Relaxed structures: P21/c As2S3(010) on R-3m Bi2Te3(0001)

2 cells of As2S3(010) on 6 of Bi2Te3(0001), with [100] along [1-210]; the film is strained by +3.2% and −0.5% in the plane and −0.4% along its normal. The learned potential PET-MAD placed the film on the substrate, for up to three pairs of terminations. DFT then relaxed up to 6 Å on each side of the interface, with the rest of the substrate held and the rest of the film rigid, and the same atoms of each slab alone.

The interface (32 As, 36 Bi, 48 S and 54 Te atoms), relaxed in r2SCAN+rVV10:
170
Lattice="4.3932 0 0 0 22.8276 0 0 0 64" pbc="T T F"
Te 0.007 0.005 7.632
Te 2.204 3.81 7.632
Te 0.007 7.614 7.632
Te 2.204 11.419 7.632
Te 0.007 15.223 7.632
Te 2.204 19.028 7.632
Bi 2.203 1.273 9.339
Bi 0.007 5.078 9.339
Bi 2.203 8.882 9.339
Bi 0.007 12.687 9.339
Bi 2.203 16.492 9.339
Bi 0.007 20.296 9.339
Te 0.003 2.54 11.403
Te 2.2 6.345 11.403
Te 0.003 10.149 11.403
Te 2.2 13.954 11.403
Te 0.003 17.759 11.403
Te 2.2 21.563 11.403
Bi 0 0 13.44
Bi 2.197 3.805 13.44
Bi 0 7.609 13.44
Bi 2.197 11.414 13.44
Bi 0 15.218 13.44
Bi 2.197 19.023 13.44
Te 2.197 1.268 15.159
Te 0 5.073 15.159
Te 2.197 8.877 15.159
Te 0 12.682 15.159
Te 2.197 16.487 15.159
Te 0 20.291 15.159
Te 0 2.536 18.171
Te 2.197 6.341 18.171
Te 0 10.146 18.171
Te 2.197 13.95 18.171
Te 0 17.755 18.171
Te 2.197 21.559 18.171
Bi 0 0 19.89
Bi 2.197 3.805 19.89
Bi 0 7.609 19.89
Bi 2.197 11.414 19.89
Bi 0 15.218 19.89
Bi 2.197 19.023 19.89
Te 2.197 1.268 21.928
Te 0 5.073 21.928
Te 2.197 8.877 21.928
Te 0 12.682 21.928
Te 2.197 16.487 21.928
Te 0 20.291 21.928
Bi 0 2.536 23.967
Bi 2.197 6.341 23.967
Bi 0 10.146 23.967
Bi 2.197 13.95 23.967
Bi 0 17.755 23.967
Bi 2.197 21.559 23.967
Te 0 0 25.686
Te 2.197 3.805 25.686
Te 0 7.609 25.686
Te 2.197 11.414 25.686
Te 0 15.218 25.686
Te 2.197 19.023 25.686
Te 2.197 1.268 28.698
Te 0 5.073 28.698
Te 2.197 8.877 28.698
Te 0 12.682 28.698
Te 2.197 16.487 28.698
Te 0 20.291 28.698
Bi 0 2.536 30.417
Bi 2.197 6.341 30.417
Bi 0 10.146 30.417
Bi 2.197 13.95 30.417
Bi 0 17.755 30.417
Bi 2.197 21.559 30.417
Te 2.189 19.018 32.437
Te 4.389 0.017 32.475
Te 2.183 3.804 32.497
Te 0.001 7.601 32.458
Te 2.198 11.442 32.452
Te 0.007 15.225 32.461
Bi 4.385 5.064 34.535
Bi 2.174 8.904 34.463
Bi 4.39 12.709 34.526
Bi 2.196 16.466 34.511
Bi 0.015 20.268 34.457
Bi 2.188 1.28 34.56
Te 2.172 6.412 36.199
Te 4.389 10.15 36.191
Te 2.196 13.972 36.244
Te 0.013 17.759 36.2
Te 2.19 21.495 36.185
Te 4.388 2.546 36.281
S 2.203 11.517 39.117
S 2.24 0.262 39.218
S 2.186 16.584 39.181
S 2.25 5.056 39.336
As 0.723 21.467 39.727
As 0.69 9.948 39.792
As 0.673 18.168 39.828
As 0.731 6.669 39.876
S 4.154 14.07 40.088
S 4.223 2.652 40.311
S 1.996 19.806 40.719
S 2.002 8.338 40.795
As 2.885 12.431 41.089
As 2.894 15.671 41.133
As 2.918 1.016 41.255
As 2.942 4.237 41.33
S 0.019 10.887 41.737
S 0.039 22.239 41.739
S 0.004 17.256 41.812
S 0.043 5.867 41.895
S 0.218 2.321 43.951
S 0.218 13.735 43.951
S 0.212 8.606 44.133
S 0.212 20.02 44.133
As 1.734 3.88 44.675
As 1.734 15.294 44.675
As 1.739 7.073 44.801
As 1.739 18.486 44.801
S 2.655 11.15 44.934
S 2.655 22.564 44.934
S 0.463 5.434 45.781
S 0.463 16.848 45.781
As 3.94 1.369 45.911
As 3.94 12.783 45.911
As 3.921 9.593 46.038
As 3.921 21.007 46.038
S 2.407 2.893 46.584
S 2.407 14.307 46.584
S 2.406 8.034 46.761
S 2.406 19.448 46.761
S 2.325 0.046 48.747
S 2.325 11.46 48.747
S 2.337 5.159 48.916
S 2.337 16.573 48.916
As 0.815 9.892 49.467
As 0.815 21.305 49.467
As 0.81 6.694 49.584
As 0.81 18.108 49.584
S 4.28 2.626 49.731
S 4.28 14.039 49.731
S 2.088 8.33 50.564
S 2.088 19.744 50.564
As 3.005 0.987 50.71
As 3.005 12.4 50.71
As 3.007 4.186 50.832
As 3.007 15.6 50.832
S 0.141 10.873 51.38
S 0.141 22.286 51.38
S 0.138 5.743 51.546
S 0.138 17.157 51.546
S 0.326 2.287 53.63
S 0.326 13.7 53.63
S 0.327 8.635 53.757
S 0.327 20.049 53.757
As 1.854 3.863 54.311
As 1.854 15.277 54.311
As 1.87 7.084 54.375
As 1.87 18.498 54.375
S 2.775 11.154 54.666
S 2.775 22.567 54.666
S 0.583 5.448 55.345
S 0.583 16.862 55.345
As 4.066 1.38 55.603
As 4.066 12.793 55.603
As 4.053 9.537 55.706
As 4.053 20.951 55.706
S 2.539 2.942 56.255
S 2.539 14.355 56.255
S 2.529 7.972 56.352
S 2.529 19.386 56.352

The strained slab of P21/c As2S3(010) alone (32 As and 48 S atoms), relaxed in r2SCAN+rVV10:
80
Lattice="4.3932 0 0 0 22.8276 0 0 0 30.24" pbc="T T F"
S 2.3 0.164 6.522
S 2.299 11.576 6.521
S 2.289 5.179 6.628
S 2.288 16.594 6.625
As 0.796 10.004 7.173
As 0.796 21.419 7.174
As 0.783 6.75 7.286
As 0.782 18.165 7.283
S 4.26 2.678 7.527
S 4.258 14.093 7.524
S 2.063 8.39 8.231
S 2.062 19.804 8.23
As 2.974 1.046 8.5
As 2.973 12.46 8.498
As 2.989 4.258 8.568
As 2.986 15.673 8.565
S 0.104 10.904 9.118
S 0.105 22.318 9.12
S 0.094 17.264 9.249
S 0.096 5.848 9.253
S 0.312 2.387 11.321
S 0.312 13.801 11.321
S 0.306 8.672 11.503
S 0.306 20.086 11.503
As 1.828 3.946 12.045
As 1.828 15.36 12.045
As 1.832 7.139 12.171
As 1.832 18.553 12.171
S 2.749 11.216 12.304
S 2.749 22.63 12.304
S 0.556 5.5 13.151
S 0.556 16.914 13.151
As 4.033 1.435 13.281
As 4.033 12.849 13.281
As 4.014 9.659 13.408
As 4.014 21.073 13.408
S 2.501 2.959 13.955
S 2.501 14.373 13.955
S 2.499 8.1 14.131
S 2.499 19.514 14.131
S 2.418 0.112 16.117
S 2.418 11.526 16.117
S 2.43 5.225 16.287
S 2.43 16.639 16.287
As 0.908 9.958 16.838
As 0.908 21.372 16.838
As 0.904 6.76 16.954
As 0.904 18.174 16.954
S 4.374 2.692 17.101
S 4.374 14.106 17.101
S 2.182 8.396 17.934
S 2.182 19.81 17.934
As 3.098 1.053 18.08
As 3.098 12.466 18.08
As 3.1 4.252 18.202
As 3.1 15.666 18.202
S 0.235 10.939 18.75
S 0.235 22.353 18.75
S 0.231 5.809 18.916
S 0.231 17.223 18.916
S 0.419 2.353 21.001
S 0.419 13.767 21.001
S 0.421 8.701 21.128
S 0.421 20.115 21.128
As 1.947 3.929 21.681
As 1.964 7.15 21.745
As 1.947 15.343 21.681
As 1.964 18.564 21.745
S 2.869 11.22 22.037
S 2.869 22.634 22.037
S 0.676 5.514 22.715
S 0.676 16.928 22.715
As 4.16 1.446 22.973
As 4.16 12.86 22.973
As 4.147 9.603 23.076
As 4.147 21.017 23.076
S 2.633 3.008 23.625
S 2.633 14.422 23.625
S 2.623 8.039 23.722
S 2.623 19.452 23.722
